Relaxed structures from a DFT study of cyclo[C(CH2CH3)CH2CH2CH2CH2CH2] adsorbed on Ru(10-11)

They can include metastable forms and reference structures, such as a clean host or a free molecule. Learned potentials proposed many of the starting structures, and made any amorphous part.

A slab (C8H15Ru56), relaxed in rev-vdW-DF2 with the first 28 atoms held:
79
Lattice="9.7555 0 0 -4.8777 9.4871 0 0 0 25" pbc="T T F"
Ru 3.493 0 6
Ru 8.371 1.355 6
Ru 3.493 2.711 6
Ru -1.385 4.066 6
Ru 3.493 5.421 6
Ru -1.385 6.777 6
Ru 3.493 8.132 6
Ru 0.866 0 6.343
Ru 5.743 1.355 6.343
Ru 0.866 2.711 6.343
Ru 5.744 4.066 6.343
Ru 0.866 5.421 6.343
Ru 5.744 6.777 6.343
Ru 0.866 8.132 6.343
Ru 7.241 0 8.058
Ru 2.363 1.355 8.058
Ru 7.241 2.711 8.058
Ru 2.363 4.066 8.058
Ru -2.515 5.421 8.058
Ru 2.363 6.777 8.058
Ru -2.515 8.132 8.058
Ru 4.614 0 8.401
Ru -0.264 1.355 8.401
Ru 4.614 2.711 8.401
Ru -0.264 4.066 8.401
Ru 4.614 5.421 8.401
Ru -0.264 6.777 8.401
Ru 4.614 8.132 8.401
Ru 1.23 2.724 10.146
Ru 1.226 5.425 10.145
Ru 1.223 0.008 10.151
Ru 6.107 1.366 10.159
Ru 6.098 4.072 10.166
Ru 6.102 6.784 10.158
Ru 1.221 8.142 10.154
Ru 8.354 0.006 10.489
Ru 3.48 1.361 10.484
Ru 8.349 2.723 10.485
Ru 3.494 4.071 10.489
Ru -1.417 5.416 10.493
Ru 3.483 6.786 10.485
Ru -1.41 8.134 10.49
Ru 0.133 1.37 12.135
Ru 0.134 4.071 12.147
Ru 4.992 5.434 12.15
Ru 0.153 6.775 12.13
Ru 0.128 9.478 12.14
Ru 5.022 2.717 12.159
Ru 5.002 8.154 12.151
Ru 2.34 0.022 12.424
Ru 7.249 1.334 12.439
Ru 2.338 2.719 12.417
Ru 2.34 5.425 12.424
Ru -2.51 6.808 12.445
Ru 2.345 8.136 12.429
Ru 7.265 4.101 12.546
H 4.931 2.534 14.195
H -2.816 6.624 14.34
H 7.435 1.561 14.477
H 4.943 5.029 14.625
H -1.116 5.934 14.595
C 7.053 4.46 14.711
C -2.165 5.881 14.931
H -0.792 3.444 15.025
C 5.045 2.945 15.243
C 5.61 4.356 15.215
C 7.386 2.028 15.504
C 7.945 3.446 15.45
H 4.018 2.941 15.642
H 5.551 0.948 15.929
C 5.945 1.975 16.003
H 8.039 1.378 16.109
H 5.564 4.742 16.256
C -2.245 6.498 16.341
H -1.755 7.483 16.332
H -1.705 3.785 16.504
H -3.281 6.643 16.677
H 5.932 2.248 17.075
H -1.723 5.869 17.077

A slab (C8H15Ru56), relaxed in rev-vdW-DF2 with the first 28 atoms held:
79
Lattice="9.7555 0 0 -4.8777 9.4871 0 0 0 25" pbc="T T F"
Ru 3.493 0 6
Ru 8.371 1.355 6
Ru 3.493 2.711 6
Ru -1.385 4.066 6
Ru 3.493 5.421 6
Ru -1.385 6.777 6
Ru 3.493 8.132 6
Ru 0.866 0 6.343
Ru 5.743 1.355 6.343
Ru 0.866 2.711 6.343
Ru 5.744 4.066 6.343
Ru 0.866 5.421 6.343
Ru 5.744 6.777 6.343
Ru 0.866 8.132 6.343
Ru 7.241 0 8.058
Ru 2.363 1.355 8.058
Ru 7.241 2.711 8.058
Ru 2.363 4.066 8.058
Ru -2.515 5.421 8.058
Ru 2.363 6.777 8.058
Ru -2.515 8.132 8.058
Ru 4.614 0 8.401
Ru -0.264 1.355 8.401
Ru 4.614 2.711 8.401
Ru -0.264 4.066 8.401
Ru 4.614 5.421 8.401
Ru -0.264 6.777 8.401
Ru 4.614 8.132 8.401
Ru 1.234 2.712 10.145
Ru 6.098 4.061 10.145
Ru 1.218 5.425 10.15
Ru 1.222 0.013 10.151
Ru 6.127 1.358 10.182
Ru 6.097 6.787 10.15
Ru 1.221 8.142 10.16
Ru 8.343 0.005 10.498
Ru 3.506 1.355 10.493
Ru -1.399 2.731 10.459
Ru 3.474 4.075 10.479
Ru -1.41 5.424 10.486
Ru 3.468 6.783 10.488
Ru -1.392 8.136 10.485
Ru 0.148 1.365 12.133
Ru 5.015 2.729 12.141
Ru 0.134 4.062 12.139
Ru 5.011 5.431 12.145
Ru 0.115 6.754 12.14
Ru 5.022 8.145 12.135
Ru 0.12 9.483 12.165
Ru 2.334 0.007 12.417
Ru 2.352 2.72 12.423
Ru 7.216 4.103 12.42
Ru 2.342 5.399 12.42
Ru -2.538 6.782 12.422
Ru 2.373 8.069 12.439
Ru 7.272 1.326 12.655
H 8.137 2.305 13.893
H 4.733 0.026 14.243
H 2.033 7.924 14.357
C 6.786 0.627 14.648
H 4.902 1.716 14.784
C 7.668 1.783 14.941
H 3.587 8.752 14.861
C 5.303 0.706 14.955
C 2.495 8.759 14.995
H 6.198 3.378 15.235
H 8.638 1.456 15.349
C 7.131 3.004 15.682
H -1.891 3.824 15.654
H 0.146 7.571 15.907
C 4.923 0.196 16.358
C 2.123 8.28 16.414
H 3.825 0.203 16.455
H 2.542 7.274 16.576
C 0.609 8.287 16.612
H 6.939 2.749 16.737
H 5.318 0.901 17.112
H 2.603 8.955 17.147
H 0.352 7.947 17.628

A slab (C8H15Ru56), relaxed in rev-vdW-DF2 with the first 28 atoms held:
79
Lattice="9.7555 0 0 -4.8777 9.4871 0 0 0 25" pbc="T T F"
Ru 3.493 0 6
Ru 8.371 1.355 6
Ru 3.493 2.711 6
Ru -1.385 4.066 6
Ru 3.493 5.421 6
Ru -1.385 6.777 6
Ru 3.493 8.132 6
Ru 0.866 0 6.343
Ru 5.743 1.355 6.343
Ru 0.866 2.711 6.343
Ru 5.744 4.066 6.343
Ru 0.866 5.421 6.343
Ru 5.744 6.777 6.343
Ru 0.866 8.132 6.343
Ru 7.241 0 8.058
Ru 2.363 1.355 8.058
Ru 7.241 2.711 8.058
Ru 2.363 4.066 8.058
Ru -2.515 5.421 8.058
Ru 2.363 6.777 8.058
Ru -2.515 8.132 8.058
Ru 4.614 0 8.401
Ru -0.264 1.355 8.401
Ru 4.614 2.711 8.401
Ru -0.264 4.066 8.401
Ru 4.614 5.421 8.401
Ru -0.264 6.777 8.401
Ru 4.614 8.132 8.401
Ru 6.081 4.072 10.132
Ru 1.219 0.008 10.156
Ru 6.1 1.369 10.158
Ru 1.223 2.73 10.166
Ru 1.223 5.423 10.158
Ru 6.104 6.78 10.16
Ru 1.22 8.141 10.153
Ru 8.348 0.01 10.484
Ru 3.47 1.363 10.483
Ru 8.35 2.731 10.499
Ru 3.488 4.074 10.491
Ru -1.409 5.41 10.502
Ru 3.476 6.784 10.484
Ru -1.41 8.134 10.487
Ru 0.143 1.354 12.139
Ru 0.147 6.794 12.134
Ru 5.001 8.144 12.143
Ru 0.12 9.486 12.141
Ru 5.026 2.707 12.156
Ru 0.139 4.077 12.192
Ru 5.021 5.435 12.155
Ru 2.341 0.008 12.43
Ru 7.235 1.334 12.429
Ru 2.367 2.71 12.426
Ru 2.365 5.441 12.422
Ru -2.509 6.808 12.435
Ru 2.344 8.145 12.429
Ru 7.251 4.06 12.497
H -0.21 4.725 14.023
H 4.977 5.475 14.267
H 4.923 2.871 14.372
H -0.414 2.99 14.595
C 7.51 4.127 14.652
H -2.438 6.319 14.661
H 7.202 1.971 14.833
C -0.722 4.032 14.79
C 6.935 5.425 15.228
C 6.868 2.909 15.337
C 5.415 5.462 15.308
C 5.348 2.951 15.411
H 5.072 6.407 15.757
H 4.96 2.068 15.944
C 4.84 4.248 16.029
H 3.737 4.28 16.004
H 0.998 4.255 16.09
C -0.075 4.498 16.104
H -0.172 5.584 16.249
H -2.43 5.583 16.256
H 7.26 2.832 16.375
H -0.529 3.986 16.966
H 5.136 4.285 17.095

A slab (C8H15Ru56), relaxed in rev-vdW-DF2 with the first 28 atoms held:
79
Lattice="9.7555 0 0 -4.8777 9.4871 0 0 0 25" pbc="T T F"
Ru 3.493 0 6
Ru 8.371 1.355 6
Ru 3.493 2.711 6
Ru -1.385 4.066 6
Ru 3.493 5.421 6
Ru -1.385 6.777 6
Ru 3.493 8.132 6
Ru 0.866 0 6.343
Ru 5.743 1.355 6.343
Ru 0.866 2.711 6.343
Ru 5.744 4.066 6.343
Ru 0.866 5.421 6.343
Ru 5.744 6.777 6.343
Ru 0.866 8.132 6.343
Ru 7.241 0 8.058
Ru 2.363 1.355 8.058
Ru 7.241 2.711 8.058
Ru 2.363 4.066 8.058
Ru -2.515 5.421 8.058
Ru 2.363 6.777 8.058
Ru -2.515 8.132 8.058
Ru 4.614 0 8.401
Ru -0.264 1.355 8.401
Ru 4.614 2.711 8.401
Ru -0.264 4.066 8.401
Ru 4.614 5.421 8.401
Ru -0.264 6.777 8.401
Ru 4.614 8.132 8.401
Ru 1.227 5.433 10.143
Ru 1.228 8.137 10.145
Ru 1.229 0.006 10.161
Ru 6.098 1.365 10.155
Ru 1.221 2.719 10.152
Ru 6.102 4.076 10.164
Ru 6.102 6.787 10.166
Ru 8.36 0.011 10.484
Ru 3.47 1.364 10.49
Ru 8.348 2.719 10.492
Ru 3.489 4.076 10.491
Ru -1.41 5.434 10.485
Ru 3.491 6.78 10.488
Ru -1.408 8.139 10.482
Ru 5.002 2.695 12.148
Ru 0.146 4.078 12.135
Ru 0.132 6.786 12.146
Ru 5.005 8.154 12.142
Ru 0.137 9.481 12.133
Ru 0.125 1.375 12.151
Ru 4.997 5.421 12.169
Ru 7.221 1.345 12.429
Ru 2.338 2.722 12.426
Ru 7.259 4.041 12.443
Ru 2.328 5.434 12.416
Ru 2.342 8.138 12.421
Ru 2.355 0.023 12.454
Ru -2.481 6.76 12.519
H 4.864 5.751 14.163
H 6.926 4.229 14.334
H -1.813 9.347 14.361
C -2.853 6.426 14.632
H 4.971 7.471 14.653
H -1.246 4.968 14.894
C 5.396 6.473 14.874
C -2.339 5.029 15
H -3.475 9.149 15.113
C -2.402 8.944 15.238
H -0.996 7.312 15.29
C -2.076 7.471 15.457
H 4.992 3.879 15.823
H 2.839 0.082 16.07
H 3.836 6.022 16.309
C 4.937 5.991 16.261
C 6.975 4.52 16.39
H 7.343 3.491 16.526
C 5.457 4.581 16.542
H -2.248 7.253 16.531
H 5.311 6.695 17.027
H -2.295 5.137 17.166
H 5.155 4.251 17.548

A slab (C8H15Ru56), relaxed in rev-vdW-DF2 with the first 28 atoms held:
79
Lattice="9.7555 0 0 -4.8777 9.4871 0 0 0 25" pbc="T T F"
Ru 3.493 0 6
Ru 8.371 1.355 6
Ru 3.493 2.711 6
Ru -1.385 4.066 6
Ru 3.493 5.421 6
Ru -1.385 6.777 6
Ru 3.493 8.132 6
Ru 0.866 0 6.343
Ru 5.743 1.355 6.343
Ru 0.866 2.711 6.343
Ru 5.744 4.066 6.343
Ru 0.866 5.421 6.343
Ru 5.744 6.777 6.343
Ru 0.866 8.132 6.343
Ru 7.241 0 8.058
Ru 2.363 1.355 8.058
Ru 7.241 2.711 8.058
Ru 2.363 4.066 8.058
Ru -2.515 5.421 8.058
Ru 2.363 6.777 8.058
Ru -2.515 8.132 8.058
Ru 4.614 0 8.401
Ru -0.264 1.355 8.401
Ru 4.614 2.711 8.401
Ru -0.264 4.066 8.401
Ru 4.614 5.421 8.401
Ru -0.264 6.777 8.401
Ru 4.614 8.132 8.401
Ru 6.107 1.36 10.144
Ru 1.225 8.144 10.145
Ru 1.224 0.009 10.167
Ru 1.228 2.716 10.161
Ru 6.099 4.075 10.151
Ru 1.218 5.431 10.157
Ru 6.101 6.787 10.157
Ru 8.37 0.005 10.487
Ru 3.468 1.356 10.486
Ru -1.398 2.719 10.485
Ru 3.47 4.07 10.487
Ru -1.409 5.429 10.492
Ru 3.48 6.782 10.484
Ru -1.415 8.145 10.492
Ru 5.008 0.015 12.144
Ru 5.013 2.711 12.135
Ru 0.127 4.083 12.143
Ru 5 5.411 12.146
Ru 0.143 6.787 12.142
Ru 0.146 1.359 12.153
Ru 5.005 8.131 12.153
Ru 7.213 1.362 12.414
Ru 2.372 2.745 12.442
Ru 7.217 4.063 12.426
Ru 2.347 5.432 12.426
Ru -2.524 6.758 12.441
Ru 2.347 8.144 12.415
Ru -2.473 9.458 12.559
H -0.038 1.526 14.134
H -2.646 6.909 14.422
H -0.115 7.865 14.413
H 2.418 2.545 14.5
H 4.949 8.499 14.517
C -2.708 9.122 14.724
C -2.196 7.716 15.096
C -4.187 9.189 15.143
H 4.009 0.744 15.152
C 0.068 1.087 15.174
C -0.7 7.496 15.28
H -0.477 6.426 15.401
C 2.969 0.691 15.511
H 8.783 1.038 15.535
C 2.355 2.085 15.529
H 0.464 3.096 15.89
C 0.897 2.086 15.975
H -2.692 7.421 16.048
H 2.96 2.765 16.151
H -0.325 8.025 16.17
H -4.269 8.774 16.174
H 3.023 0.35 16.571
H 0.853 1.805 17.044
